Relaxed point defects in Bi2Te2Se (R-3m)

Each is one defect in a periodic cell, named by the atoms that it adds and removes. Nearby atoms may have rearranged, and its site needn't be the most stable one. Unless it was free, the lattice is the bulk crystal's, which may come from another functional.

One interstitial Pd atom (Bi20PdSe10Te20, charge +2), relaxed in r2SCAN+rVV10:
51
Lattice="10.7565 -3.7261 0 -4.3026 2.4841 -10.3111 0 14.9046 0" pbc="T T T"
Se -0.044 2.448 -10.273
Se 0.029 9.958 -10.296
Se 2.209 13.655 -10.244
Bi 6.454 8.691 -8.573
Bi 6.456 1.205 -8.493
Bi 0.021 4.983 -8.478
Bi 4.311 4.964 -8.462
Bi 2.132 8.727 -8.478
Bi 4.247 12.438 -8.463
Bi 0.007 12.457 -8.49
Bi 2.164 1.273 -8.447
Bi -2.164 8.65 -8.447
Bi -2.102 16.134 -8.422
Te 4.31 0.013 -6.702
Te -2.156 3.723 -6.709
Te 6.442 3.702 -6.718
Te 2.143 3.752 -6.708
Te -0.017 7.469 -6.707
Te 4.338 7.481 -6.683
Te -2.195 11.204 -6.73
Te 2.109 11.206 -6.705
Te 0.013 14.92 -6.68
Te 6.427 11.048 -6.632
Pd 6.454 8.712 -5.164
Te 2.142 6.231 -3.656
Te 6.491 6.371 -3.699
Te 8.573 9.946 -3.652
Te 6.467 -1.177 -3.619
Te 0.015 2.495 -3.63
Te 4.313 2.53 -3.625
Te 8.597 2.509 -3.636
Te 0.048 9.95 -3.632
Te 4.35 9.952 -3.6
Te 2.175 13.682 -3.632
Bi 8.603 -2.438 -1.872
Bi 2.136 1.262 -1.857
Bi -0.012 4.979 -1.888
Bi 4.258 5.017 -1.905
Bi 8.665 4.987 -1.874
Bi 0.024 12.427 -1.854
Bi 4.32 12.505 -1.889
Bi 6.454 1.317 -1.838
Bi 2.147 8.691 -1.844
Bi 6.46 8.732 -1.762
Se 2.2 3.799 -0.062
Se 10.705 3.769 -0.089
Se 0.005 0.018 -0.021
Se 8.607 0.019 -0.01
Se 6.453 3.75 0
Se 8.609 7.47 -0.012
Se 2.126 11.195 -0.035

One interstitial Pd atom (Bi20PdSe10Te20, charge +4), relaxed in r2SCAN+rVV10:
51
Lattice="10.7565 -3.7261 0 -4.3026 2.4841 -10.3111 0 14.9046 0" pbc="T T T"
Se -0.011 2.393 -10.285
Se 2.174 6.231 -10.298
Se 0.008 9.953 -10.283
Se 2.165 13.629 -10.214
Bi 6.446 8.671 -8.601
Bi 6.447 1.157 -8.458
Bi 4.315 4.921 -8.463
Bi 2.114 8.705 -8.453
Bi -2.085 16.109 -8.458
Bi 2.176 1.248 -8.402
Bi 0.025 4.969 -8.45
Bi -2.186 8.617 -8.402
Bi 4.248 12.395 -8.414
Bi 0.007 12.465 -8.423
Te 4.321 -0.019 -6.66
Te -2.136 3.68 -6.708
Te 6.431 3.66 -6.689
Te 2.163 3.757 -6.687
Te -0.014 7.44 -6.671
Te 4.337 7.459 -6.691
Te -2.248 11.213 -6.68
Te 2.113 11.177 -6.657
Te 6.451 11.029 -6.632
Te 0.011 14.928 -6.649
Pd 6.447 8.69 -5.161
Te 8.591 2.507 -3.656
Te 2.146 6.186 -3.672
Te 6.464 6.355 -3.682
Te 0.044 9.938 -3.661
Te 2.169 13.67 -3.652
Te 6.478 -1.173 -3.629
Te -0.011 2.456 -3.633
Te 4.292 2.524 -3.615
Te 4.407 9.897 -3.636
Te 8.579 9.931 -3.625
Bi 8.596 -2.44 -1.852
Bi 2.129 1.24 -1.873
Bi 6.465 1.326 -1.861
Bi -0.02 4.963 -1.917
Bi 4.242 5 -1.861
Bi 8.664 4.994 -1.9
Bi 2.147 8.647 -1.897
Bi 0.039 12.412 -1.862
Bi 4.34 12.501 -1.919
Bi 6.47 8.718 -1.717
Se -0.004 7.485 -0.101
Se 8.608 0.003 -0.003
Se 2.166 3.812 -0.037
Se 8.609 7.451 -0.003
Se 2.153 11.154 -0.034
Se 10.736 11.154 -0.023

One interstitial Pd atom (Bi20PdSe10Te20), relaxed in r2SCAN+rVV10:
51
Lattice="10.7565 -3.7261 0 -4.3026 2.4841 -10.3111 0 14.9046 0" pbc="T T T"
Se 0.025 9.936 -10.302
Bi 2.157 1.229 -8.464
Bi 6.458 1.222 -8.475
Bi 0.009 4.955 -8.475
Bi 4.31 4.951 -8.48
Bi -2.159 8.667 -8.461
Bi 2.158 8.696 -8.452
Bi 6.462 8.689 -8.483
Bi -0.003 12.423 -8.48
Bi 4.304 12.41 -8.456
Bi -2.141 16.145 -8.482
Te 4.297 -0.007 -6.704
Te -2.168 3.714 -6.71
Te 2.144 3.716 -6.717
Te 6.44 3.709 -6.705
Te -0.018 7.436 -6.709
Te 4.335 7.452 -6.657
Te -2.184 11.194 -6.668
Te 2.122 11.177 -6.703
Te 6.446 11.158 -6.68
Te -0.015 14.896 -6.709
Pd 6.451 8.694 -5.171
Te 8.573 9.93 -3.661
Te 6.473 -1.226 -3.61
Te 0.011 2.493 -3.606
Te 4.324 2.497 -3.614
Te 8.616 2.497 -3.616
Te 2.168 6.211 -3.612
Te 6.468 6.236 -3.635
Te 0.031 9.939 -3.617
Te 4.347 9.921 -3.643
Te 2.173 13.67 -3.619
Bi -0.002 4.982 -1.851
Bi 8.607 4.982 -1.857
Bi -0.003 12.419 -1.864
Bi 4.314 12.446 -1.858
Bi 8.603 -2.468 -1.84
Bi 2.147 1.25 -1.847
Bi 6.454 1.262 -1.845
Bi 4.299 4.967 -1.839
Bi 2.158 8.689 -1.839
Bi 6.449 8.7 -1.822
Se 4.298 -0.022 -0.007
Se 8.607 0 -0.003
Se 2.163 3.743 -0.001
Se 6.45 3.733 0
Se 0.004 7.464 -0.006
Se 8.609 7.453 -0.001
Se 2.135 11.175 -0.016
Se 6.457 11.165 0.001
Se 0.008 14.896 -0.007

One interstitial Pd atom (Bi20PdSe10Te20, charge +1, atomic moments summing to 0.8 μB), relaxed in r2SCAN+rVV10:
51
Lattice="10.7565 -3.7261 0 -4.3026 2.4841 -10.3111 0 14.9046 0" pbc="T T T"
Se -0.021 2.463 -10.299
Se 0.02 9.962 -10.308
Se 2.184 13.66 -10.273
Bi 6.457 8.699 -8.55
Bi 6.456 1.223 -8.487
Bi 2.164 1.261 -8.456
Bi 0.017 4.978 -8.485
Bi 4.307 4.968 -8.481
Bi -2.162 8.665 -8.456
Bi 2.144 8.72 -8.473
Bi 4.267 12.431 -8.461
Bi 0.005 12.454 -8.49
Bi -2.116 16.146 -8.453
Te 4.308 0.012 -6.701
Te -2.159 3.73 -6.714
Te 2.143 3.748 -6.713
Te 6.438 3.721 -6.719
Te -0.022 7.464 -6.711
Te 4.326 7.475 -6.688
Te 6.432 11.111 -6.666
Te -2.194 11.215 -6.709
Te 2.113 11.197 -6.701
Te 0.006 14.917 -6.693
Pd 6.453 8.713 -5.166
Te 6.479 6.314 -3.665
Te 6.475 -1.196 -3.616
Te 0.013 2.5 -3.618
Te 4.316 2.52 -3.621
Te 8.604 2.513 -3.631
Te 2.151 6.235 -3.642
Te 4.345 9.938 -3.627
Te 8.583 9.949 -3.645
Te 0.042 9.959 -3.632
Te 2.18 13.686 -3.623
Bi 8.605 -2.446 -1.852
Bi 2.141 1.269 -1.85
Bi -0.008 4.988 -1.878
Bi 4.272 5.005 -1.88
Bi 8.645 4.998 -1.873
Bi 0.011 12.434 -1.861
Bi 4.321 12.486 -1.88
Bi 6.455 1.3 -1.848
Bi 2.15 8.697 -1.846
Bi 6.453 8.727 -1.787
Se 10.73 3.764 -0.061
Se 0.007 0.009 -0.012
Se 8.608 0.019 -0.012
Se 2.178 3.784 -0.037
Se 6.452 3.755 -0.012
Se 8.607 7.472 -0.012
Se 2.136 11.19 -0.028

One interstitial Pd atom (Bi20PdSe10Te20, charge +3, atomic moments summing to 0.7 μB), relaxed in r2SCAN+rVV10:
51
Lattice="10.7565 -3.7261 0 -4.3026 2.4841 -10.3111 0 14.9046 0" pbc="T T T"
Se -0.03 2.439 -10.281
Se 2.162 6.238 -10.306
Se 0.022 9.967 -10.293
Se 2.193 13.652 -10.238
Bi 6.447 8.695 -8.586
Bi 6.452 1.193 -8.481
Bi 0.024 4.981 -8.471
Bi 4.317 4.955 -8.462
Bi 2.123 8.728 -8.473
Bi 4.246 12.432 -8.451
Bi 0.009 12.47 -8.465
Bi 2.168 1.271 -8.429
Bi -2.169 8.639 -8.428
Bi -2.099 16.136 -8.435
Te 4.314 0.009 -6.691
Te -2.148 3.713 -6.709
Te 6.441 3.689 -6.708
Te 2.156 3.764 -6.702
Te -0.011 7.465 -6.693
Te 4.338 7.485 -6.684
Te -2.215 11.217 -6.719
Te 2.112 11.201 -6.692
Te 0.008 14.932 -6.67
Te 6.439 11.056 -6.636
Pd 6.454 8.713 -5.166
Te 2.148 6.22 -3.666
Te 6.477 6.369 -3.697
Te 8.573 9.943 -3.65
Te 6.471 -1.166 -3.628
Te 0.001 2.483 -3.634
Te 4.306 2.535 -3.627
Te 8.595 2.514 -3.646
Te 4.37 9.937 -3.615
Te 0.047 9.952 -3.646
Te 2.166 13.686 -3.644
Bi 8.595 -2.43 -1.87
Bi 2.133 1.265 -1.865
Bi 6.458 1.328 -1.851
Bi -0.014 4.978 -1.905
Bi 4.255 5.015 -1.895
Bi 8.666 4.996 -1.884
Bi 2.145 8.682 -1.869
Bi 0.03 12.424 -1.859
Bi 4.326 12.514 -1.908
Bi 6.466 8.731 -1.748
Se 2.187 3.808 -0.054
Se -0.036 7.5 -0.095
Se -0.006 0.011 -0.027
Se 8.608 0.02 -0.01
Se 8.608 7.471 -0.011
Se 2.132 11.187 -0.039
